Relaxed crystal structures

NbIrAl (Cmcm), relaxed in r2SCAN:
{"group": "Cmcm", "cell": {"a": 5.296, "b": 8.605, "c": 8.118}, "sites": [["Nb", "8f", 0, 0.3368, 0.0574], ["Ir", "8g", 0.2526, 0.0847, 0.25], ["Al", "4a", 0, 0, 0], ["Al", "4c", 0, 0.8272, 0.25]]}

HfPdAl (Pnma), relaxed in r2SCAN:
{"group": "Pnma", "cell": {"a": 6.658, "b": 4.2, "c": 7.44}, "sites": [["Hf", "4c", 0.0125, 0.25, 0.1861], ["Pd", "4c", 0.2676, 0.25, 0.8979], ["Al", "4c", 0.1563, 0.25, 0.5714]]}

HfPdAl (P-62c), relaxed in r2SCAN:
{"group": "P-62c", "cell": {"a": 7.154, "c": 7.018}, "sites": [["Hf", "6h", 0.6053, 0.0192, 0.25], ["Pd", "4f", "1/3", "2/3", 0.0283], ["Pd", "2b", 0, 0, 0.25], ["Al", "6g", 0.2585, 0, 0]]}

ZrPdAl (P-62c), relaxed in r2SCAN:
{"group": "P-62c", "cell": {"a": 7.181, "c": 7.125}, "sites": [["Zr", "6h", 0.6028, 0.0167, 0.25], ["Pd", "4f", "1/3", "2/3", 0.0256], ["Pd", "2b", 0, 0, 0.25], ["Al", "6g", 0.2564, 0, 0]]}

PaIrAl (P-62m), relaxed in r2SCAN:
{"group": "P-62m", "cell": {"a": 7.029, "c": 4.046}, "sites": [["Pa", "3g", 0.5806, 0, 0.5], ["Ir", "2c", "1/3", "2/3", 0], ["Ir", "1b", 0, 0, 0.5], ["Al", "3f", 0.2353, 0, 0]]}

CmIrAl (Pnma), relaxed in r2SCAN:
{"group": "Pnma", "cell": {"a": 7.015, "b": 4.184, "c": 8.014}, "sites": [["Cm", "4c", 0.0366, 0.25, 0.1789], ["Ir", "4c", 0.2709, 0.25, 0.8786], ["Al", "4c", 0.1335, 0.25, 0.5598]]}

CmRhAl (Pnma), relaxed in r2SCAN:
{"group": "Pnma", "cell": {"a": 6.993, "b": 4.168, "c": 8.049}, "sites": [["Cm", "4c", 0.0402, 0.25, 0.179], ["Rh", "4c", 0.2666, 0.25, 0.8788], ["Al", "4c", 0.1301, 0.25, 0.5592]]}

NbIrAl (P-62c), relaxed in r2SCAN:
{"group": "P-62c", "cell": {"a": 6.914, "c": 6.97}, "sites": [["Nb", "6h", 0.6176, 0.0276, 0.25], ["Ir", "4f", "1/3", "2/3", 0.0406], ["Ir", "2b", 0, 0, 0.25], ["Al", "6g", 0.2656, 0, 0]]}

NbIrAl (P-62m), relaxed in r2SCAN:
{"group": "P-62m", "cell": {"a": 6.563, "c": 3.893}, "sites": [["Nb", "3g", 0.5902, 0, 0.5], ["Ir", "2c", "1/3", "2/3", 0], ["Ir", "1b", 0, 0, 0.5], ["Al", "3f", 0.2503, 0, 0]]}

TiPdAl (P-62m), relaxed in r2SCAN:
{"group": "P-62m", "cell": {"a": 7.336, "c": 3.009}, "sites": [["Ti", "3g", 0.6168, 0, 0.5], ["Pd", "2c", "1/3", "2/3", 0], ["Pd", "1b", 0, 0, 0.5], ["Al", "3f", 0.2823, 0, 0]]}

IrGaAl (F-43m), relaxed in r2SCAN:
{"group": "F-43m", "cell": {"a": 5.863}, "sites": [["Ir", "4a", 0, 0, 0], ["Ga", "4c", 0.25, 0.25, 0.25], ["Al", "4d", 0.75, 0.75, 0.75]]}

IrAlSi (P21/m), relaxed in r2SCAN:
{"group": "P2_1/m", "cell": {"a": 4.651, "b": 4.339, "c": 5.014, "beta": 92.16}, "sites": [["Ir", "2e", 0.1443, 0.25, 0.3611], ["Si", "2e", 0.6448, 0.25, 0.475], ["Al", "2e", 0.0601, 0.25, 0.8663]]}

RhGaAl (C2221), relaxed in r2SCAN:
{"group": "C222_1", "cell": {"a": 5.155, "b": 6.692, "c": 5.443}, "sites": [["Rh", "4a", 0.1741, 0, 0], ["Al", "4b", 0, 0.7012, 0.25], ["Ga", "4b", 0, 0.2963, 0.25]]}
